Relaxed surfaces of Mg3Rh8Tl4Sn3 (P4/mmm)

Miller indices refer to the conventional cell with roughly a = 4.5 Å, c = 15.9 Å. A slab's termination, or an adsorbate's site, needn't be the most stable one. Unless it was free, the lattice is the bulk crystal's, which may come from another functional.

A (001) slab (3 Mg, 8 Rh, 3 Sn and 4 Tl atoms), relaxed in r2SCAN:
18
Lattice="4.4298 0 0 0 4.4298 0 0 0 27.611" pbc="T T F"
Tl 0 0 6.476
Tl 2.215 2.215 7.462
Rh 2.215 0 9.113
Rh 0 2.215 9.113
Sn 0 0 10.584
Mg 2.215 2.215 10.65
Rh 2.215 0 12.24
Rh 0 2.215 12.24
Mg 0 0 13.805
Sn 2.215 2.215 13.805
Rh 2.215 0 15.371
Rh 0 2.215 15.371
Sn 0 0 17.027
Mg 2.215 2.215 16.961
Rh 2.215 0 18.498
Rh 0 2.215 18.498
Tl 2.215 2.215 20.149
Tl 0 0 21.135

A (100) slab (9 Mg, 24 Rh, 9 Sn and 12 Tl atoms), relaxed in r2SCAN with the first 18 atoms held:
54
Lattice="4.4298 0 0 0 16.1473 0 0 0 25.4744" pbc="T T F"
Mg 0 0 11.63
Rh 2.215 1.569 11.63
Sn 0 3.168 11.63
Rh 2.215 4.716 11.63
Tl 0 6.605 11.63
Tl 0 9.542 11.63
Rh 2.215 11.431 11.63
Sn 0 12.979 11.63
Rh 2.215 14.579 11.63
Sn 2.215 0 13.845
Rh 0 1.569 13.845
Mg 2.215 3.204 13.845
Rh 0 4.716 13.845
Tl 2.215 6.566 13.845
Tl 2.215 9.582 13.845
Rh 0 11.431 13.845
Mg 2.215 12.943 13.845
Rh 0 14.579 13.845
Tl 0 6.231 6.541
Tl 0 9.916 6.541
Mg 0 0 7.047
Sn 0 3.079 7.135
Sn 0 13.069 7.135
Rh 2.215 4.568 7.302
Rh 2.215 11.579 7.302
Rh 2.215 1.61 7.385
Rh 2.215 14.538 7.385
Tl 2.215 6.521 9.218
Tl 2.215 9.627 9.218
Sn 2.215 0 9.435
Rh 0 1.547 9.45
Mg 2.215 3.185 9.47
Rh 0 4.708 9.464
Rh 0 11.44 9.464
Mg 2.215 12.962 9.47
Rh 0 14.601 9.45
Mg 0 0 16.013
Rh 2.215 1.558 16.031
Sn 0 3.123 16.024
Rh 2.215 4.703 16.039
Rh 2.215 11.445 16.039
Sn 0 13.024 16.024
Rh 2.215 14.589 16.031
Tl 0 6.612 16.181
Tl 0 9.536 16.181
Rh 0 1.487 18.101
Rh 0 4.658 18.099
Rh 0 11.489 18.099
Rh 0 14.66 18.101
Sn 2.215 0 18.41
Mg 2.215 3.068 18.39
Mg 2.215 13.079 18.39
Tl 2.215 6.248 18.677
Tl 2.215 9.899 18.677

A (201) slab (15 Mg, 40 Rh, 15 Sn and 20 Tl atoms), relaxed in r2SCAN:
90
Lattice="4.4298 0 0 0 32.597 0 0 0 24.9727" pbc="T T F"
Tl 0 10.225 6.335
Tl 2.215 26.724 6.534
Rh 2.215 11.597 7.51
Rh 0 27.901 7.481
Mg 2.215 29.556 7.474
Sn 0 13.077 7.57
Mg 0 16.085 7.942
Sn 2.215 32.494 7.989
Rh 2.215 14.454 8.063
Rh 0 30.965 8.051
Mg 2.215 2.899 8.516
Rh 2.215 17.608 8.52
Sn 0 19.106 8.486
Rh 0 1.293 8.552
Tl 0 22.365 8.633
Tl 2.215 6.046 8.745
Rh 2.215 20.556 8.896
Tl 0 25.496 8.869
Rh 0 4.402 9.084
Tl 2.215 9.345 9.06
Rh 2.215 27.447 9.506
Rh 0 11.075 9.625
Sn 0 28.979 9.822
Mg 2.215 12.563 9.891
Rh 0 14.188 10.104
Rh 2.215 30.532 10.064
Sn 2.215 15.725 10.323
Mg 0 32.066 10.357
Rh 2.215 1.006 10.592
Rh 0 17.251 10.551
Mg 2.215 18.861 10.827
Sn 0 2.544 10.879
Rh 0 20.366 11.009
Rh 2.215 4.098 11.1
Tl 2.215 22.186 11.139
Tl 0 5.974 11.334
Tl 2.215 25.278 11.319
Tl 0 8.889 11.457
Rh 0 27.022 11.688
Rh 2.215 10.693 11.795
Mg 2.215 28.543 11.943
Sn 0 12.264 12.019
Rh 0 30.15 12.218
Rh 2.215 13.854 12.256
Mg 0 15.396 12.486
Sn 2.215 31.694 12.486
Rh 2.215 16.937 12.717
Rh 0 0.641 12.755
Mg 2.215 2.248 13.03
Sn 0 18.527 12.953
Rh 2.215 20.098 13.177
Rh 0 3.769 13.285
Tl 0 21.902 13.515
Tl 0 24.817 13.639
Tl 2.215 5.513 13.653
Tl 2.215 8.605 13.834
Rh 2.215 26.693 13.873
Rh 0 10.425 13.964
Mg 2.215 11.931 14.146
Sn 0 28.247 14.093
Rh 0 13.541 14.422
Rh 2.215 29.785 14.38
Mg 0 31.322 14.616
Sn 2.215 15.066 14.65
Rh 2.215 0.259 14.908
Rh 0 16.603 14.868
Mg 2.215 18.228 15.081
Sn 0 1.812 15.151
Rh 0 19.716 15.348
Rh 2.215 3.344 15.466
Tl 2.215 21.446 15.913
Rh 0 26.389 15.888
Tl 0 5.295 16.103
Rh 2.215 10.235 16.077
Tl 2.215 24.745 16.228
Tl 0 8.426 16.339
Rh 0 29.498 16.421
Sn 0 11.685 16.487
Rh 2.215 13.183 16.453
Mg 2.215 27.892 16.456
Rh 2.215 16.338 16.91
Rh 0 32.423 16.922
Mg 0 14.706 17.031
Sn 2.215 30.894 16.983
Sn 0 17.714 17.402
Mg 2.215 1.235 17.498
Rh 0 2.89 17.492
Rh 2.215 19.194 17.462
Tl 2.215 4.067 18.439
Tl 0 20.566 18.638

A (113) slab (12 Mg, 32 Rh, 12 Sn and 16 Tl atoms), relaxed in r2SCAN with the first 30 atoms held:
72
Lattice="6.2646 0 0 3.1323 18.6826 0 0 0 24.6644" pbc="T T F"
Tl 3.132 5.675 10.502
Tl 6.265 5.709 10.522
Rh 4.698 14.964 10.472
Rh 7.831 14.964 10.472
Rh 1.566 3.289 10.926
Rh 4.698 3.289 10.926
Sn 3.132 12.794 11.021
Mg 6.265 12.762 11.003
Sn 3.132 1.162 11.501
Mg 6.265 1.194 11.519
Rh 4.698 10.667 11.596
Rh 7.831 10.667 11.596
Tl 6.265 8.247 11.999
Tl 3.132 8.281 12.019
Rh 4.698 17.675 12.05
Rh 7.831 17.675 12.05
Mg 3.132 15.532 12.615
Sn 6.265 15.532 12.615
Tl 3.132 4.134 13.23
Tl 6.265 4.099 13.21
Rh 4.698 13.388 13.179
Rh 7.831 13.388 13.179
Rh 1.566 1.713 13.633
Rh 4.698 1.713 13.633
Mg 3.132 11.187 13.71
Sn 6.265 11.218 13.728
Sn 3.132 18.27 14.208
Mg 6.265 18.301 14.226
Rh 1.566 9.092 14.303
Rh 4.698 9.092 14.303
Mg 3.132 18.456 7.235
Sn 6.265 18.451 7.257
Tl 3.133 7.019 7.445
Tl 6.265 7.061 7.612
Rh 4.742 16.464 7.95
Rh 7.788 16.464 7.949
Tl 3.133 10.212 8.016
Mg 3.133 14.31 8.098
Sn 6.265 14.285 8.18
Rh 1.571 4.887 8.408
Rh 4.694 4.888 8.407
Mg 3.133 2.751 8.685
Sn 6.264 2.763 8.729
Rh 4.681 12.316 8.963
Rh 7.849 12.316 8.963
Tl 6.264 10.071 9.207
Rh 1.556 0.608 9.307
Rh 4.709 0.608 9.307
Sn 3.133 17.107 9.935
Mg 6.265 17.116 9.97
Tl 6.263 6.719 14.599
Rh 4.706 16.123 14.755
Rh 7.824 16.123 14.755
Tl 3.131 6.589 14.854
Sn 3.132 13.948 15.334
Mg 6.264 13.907 15.313
Rh 4.653 11.808 15.772
Rh 7.876 11.808 15.773
Tl 3.132 2.278 15.98
Rh 1.529 0.076 16.268
Rh 4.735 0.076 16.268
Sn 3.132 9.742 16.47
Mg 6.264 9.85 16.58
Rh 1.443 7.644 16.782
Rh 4.819 7.644 16.783
Sn 6.265 16.794 17.026
Tl 6.265 2.244 17.095
Mg 3.132 16.716 17.069
Rh 4.759 14.664 17.226
Rh 7.77 14.664 17.226
Tl 6.263 5.343 17.519
Tl 3.131 6.489 18.524

A (101) slab (9 Mg, 24 Rh, 9 Sn and 12 Tl atoms), relaxed in r2SCAN with the first 26 atoms held:
54
Lattice="4.4298 0 0 0 16.7439 0 0 0 28.5644" pbc="T T F"
Tl 2.215 7.482 11.472
Rh 2.215 15.913 11.488
Sn 0 0.711 11.911
Rh 0 9.266 11.961
Rh 2.215 2.204 12.321
Mg 2.215 10.724 12.361
Tl 0 4.026 12.821
Rh 0 12.301 12.794
Sn 2.215 13.814 13.209
Tl 0 6.858 13.597
Rh 0 15.327 13.624
Mg 2.215 0.16 14.057
Rh 2.215 8.68 14.097
Rh 0 1.618 14.457
Sn 0 10.173 14.507
Tl 2.215 3.402 14.946
Rh 2.215 11.715 14.93
Mg 0 13.228 15.345
Tl 2.215 6.31 15.744
Rh 2.215 14.741 15.76
Rh 0 8.094 16.233
Sn 0 16.283 16.183
Rh 2.215 1.032 16.593
Mg 2.215 9.552 16.633
Tl 0 2.854 17.092
Rh 0 11.129 17.066
Tl 2.215 9.525 6.718
Rh 0 10.592 7.828
Mg 2.215 12.212 7.995
Rh 0 13.544 8.719
Sn 2.215 15.074 8.807
Tl 0 8.161 9.141
Rh 0 16.406 9.495
Mg 2.215 1.305 9.641
Rh 2.215 9.935 9.843
Tl 2.215 4.465 10.29
Sn 0 11.413 10.288
Rh 0 2.776 10.378
Rh 2.215 12.907 10.691
Mg 0 14.417 11.126
Sn 2.215 12.61 17.452
Rh 0 14.109 17.85
Tl 0 5.765 18.197
Rh 2.215 7.585 18.258
Mg 2.215 15.656 18.271
Rh 0 0.334 18.705
Sn 0 9 18.878
Rh 2.215 10.511 19.034
Tl 2.215 1.891 19.394
Mg 0 11.947 19.78
Rh 2.215 13.572 19.852
Sn 0 14.867 20.521
Rh 2.215 16.316 20.776
Tl 0 0.747 22.171

A (101) slab (18 Mg, 48 Rh, 18 Sn and 24 Tl atoms), relaxed in r2SCAN:
108
Lattice="8.8595 0 0 0 16.7439 0 0 0 27.2158" pbc="T T F"
Tl 2.217 10.748 7.062
Tl 6.642 10.748 7.062
Mg 0 0.075 7.345
Rh 2.149 1.648 7.943
Rh 6.71 1.648 7.943
Sn 0 3.115 8.016
Sn 4.43 3.011 8.068
Rh 0 11.809 8.169
Rh 4.43 11.787 8.197
Mg 2.208 13.396 8.349
Mg 6.651 13.396 8.349
Tl 4.43 6.237 8.592
Tl 0 6.266 8.61
Rh 2.224 4.474 8.654
Rh 6.635 4.474 8.654
Rh 0 14.739 9.033
Rh 4.43 14.693 9.115
Tl 4.43 9.243 9.23
Tl 0 9.268 9.219
Sn 2.252 16.21 9.312
Sn 6.608 16.21 9.312
Rh 4.43 0.922 9.831
Rh 0 0.943 9.873
Rh 2.211 11.114 10.149
Rh 6.648 11.114 10.149
Mg 2.211 2.515 10.347
Mg 6.649 2.515 10.347
Sn 0 12.566 10.645
Rh 0 3.991 10.711
Rh 4.43 3.978 10.722
Sn 4.43 12.565 10.663
Tl 2.224 5.77 11.062
Tl 6.635 5.77 11.062
Rh 2.203 14.101 11.073
Rh 6.657 14.101 11.073
Mg 0 15.605 11.498
Mg 4.43 15.606 11.527
Tl 2.208 8.758 11.625
Tl 6.652 8.758 11.625
Rh 2.206 0.352 11.946
Rh 6.654 0.352 11.946
Rh 0 10.433 12.291
Rh 4.43 10.421 12.268
Sn 0 1.907 12.399
Sn 4.43 1.883 12.369
Mg 2.214 11.907 12.705
Mg 6.645 11.907 12.705
Rh 2.216 3.412 12.853
Rh 6.643 3.412 12.853
Rh 0 13.476 13.17
Rh 4.43 13.478 13.179
Tl 0 5.197 13.327
Tl 4.43 5.192 13.323
Sn 2.215 14.986 13.608
Sn 6.645 14.986 13.608
Tl 0 8.036 13.893
Tl 4.43 8.031 13.889
Rh 0 16.494 14.037
Rh 4.43 16.496 14.045
Rh 2.214 9.816 14.362
Rh 6.646 9.816 14.362
Mg 2.216 1.321 14.51
Mg 6.644 1.321 14.51
Sn 0 11.345 14.847
Sn 4.43 11.321 14.816
Rh 0 2.808 14.947
Rh 4.43 2.796 14.925
Rh 2.224 12.876 15.27
Rh 6.636 12.876 15.27
Tl 2.222 4.471 15.591
Tl 6.638 4.471 15.591
Mg 0 14.366 15.689
Mg 4.43 14.367 15.718
Rh 2.227 15.871 16.142
Rh 6.633 15.871 16.142
Tl 2.206 7.458 16.154
Tl 6.654 7.458 16.154
Rh 0 9.25 16.494
Rh 4.43 9.237 16.504
Sn 0 0.663 16.553
Sn 4.43 0.662 16.571
Mg 2.219 10.713 16.869
Mg 6.641 10.713 16.869
Rh 2.219 2.114 17.067
Rh 6.641 2.114 17.067
Rh 4.43 12.285 17.343
Rh 0 12.306 17.385
Sn 2.178 13.762 17.904
Sn 6.681 13.762 17.904
Tl 0 3.985 17.986
Tl 4.43 3.96 17.997
Rh 0 15.279 18.1
Rh 4.43 15.233 18.183
Tl 0 6.991 18.624
Tl 4.43 6.962 18.606
Rh 2.206 8.754 18.562
Rh 6.654 8.754 18.562
Mg 2.222 16.576 18.866
Mg 6.638 16.576 18.866
Rh 0 1.441 19.019
Rh 4.43 1.419 19.046
Sn 0 10.217 19.147
Sn 4.43 10.113 19.2
Rh 2.28 11.58 19.273
Rh 6.579 11.58 19.273
Mg 4.43 13.153 19.871
Tl 2.213 2.48 20.154
Tl 6.647 2.48 20.154

A (112) slab (12 Mg, 32 Rh, 12 Sn and 16 Tl atoms), relaxed in r2SCAN with the first 28 atoms held:
72
Lattice="6.2646 0 0 0 17.32 0 0 0 25.4785" pbc="T T F"
Tl 0 2.722 10.734
Tl 3.132 2.759 10.748
Rh 1.566 7.825 11.033
Rh 4.698 7.825 11.033
Mg 0 12.788 11.279
Sn 3.132 12.788 11.279
Rh 1.566 0.432 11.525
Rh 4.698 0.432 11.525
Tl 0 5.534 11.825
Tl 3.132 5.497 11.81
Rh 1.566 10.759 12.172
Rh 4.698 10.759 12.172
Sn 0 15.741 12.425
Mg 3.132 15.775 12.438
Mg 0 8.668 13.04
Sn 3.132 8.702 13.054
Rh 1.566 13.684 13.307
Rh 4.698 13.684 13.307
Tl 0 1.626 13.668
Tl 3.132 1.589 13.654
Rh 1.566 6.692 13.954
Rh 4.698 6.692 13.954
Sn 0 11.655 14.199
Mg 3.132 11.655 14.199
Rh 1.566 16.619 14.445
Rh 4.698 16.619 14.445
Tl 0 4.364 14.73
Tl 3.132 4.401 14.745
Sn 3.132 10.722 7.287
Mg 0 10.815 7.287
Tl 0 3.495 7.468
Tl 0 6.691 7.604
Tl 3.132 3.637 7.689
Rh 1.521 15.915 7.719
Rh 4.744 15.915 7.719
Mg 3.132 13.9 8.21
Rh 1.53 8.916 8.255
Rh 4.735 8.916 8.255
Sn 0 13.909 8.299
Rh 1.567 1.594 8.75
Rh 4.698 1.594 8.75
Tl 3.132 6.726 8.795
Rh 1.565 11.892 9.218
Rh 4.7 11.892 9.218
Mg 0 16.92 9.533
Sn 3.132 16.879 9.5
Sn 0 9.812 10.18
Mg 3.132 9.813 10.174
Rh 1.571 14.783 10.396
Rh 4.694 14.783 10.396
Rh 1.562 9.66 15.083
Rh 4.703 9.66 15.083
Mg 0 14.631 15.304
Sn 3.132 14.631 15.298
Mg 3.132 7.523 15.945
Sn 0 7.564 15.978
Rh 1.568 12.551 16.261
Rh 4.697 12.551 16.261
Tl 0 0.397 16.684
Rh 1.565 5.529 16.729
Rh 4.699 5.529 16.729
Sn 3.132 10.534 17.179
Rh 1.603 15.527 17.224
Rh 4.662 15.527 17.224
Mg 0 10.543 17.268
Tl 0 3.486 17.789
Rh 1.612 8.528 17.759
Rh 4.653 8.528 17.759
Tl 3.132 0.432 17.874
Tl 3.132 3.628 18.01
Mg 3.132 13.628 18.191
Sn 0 13.721 18.191
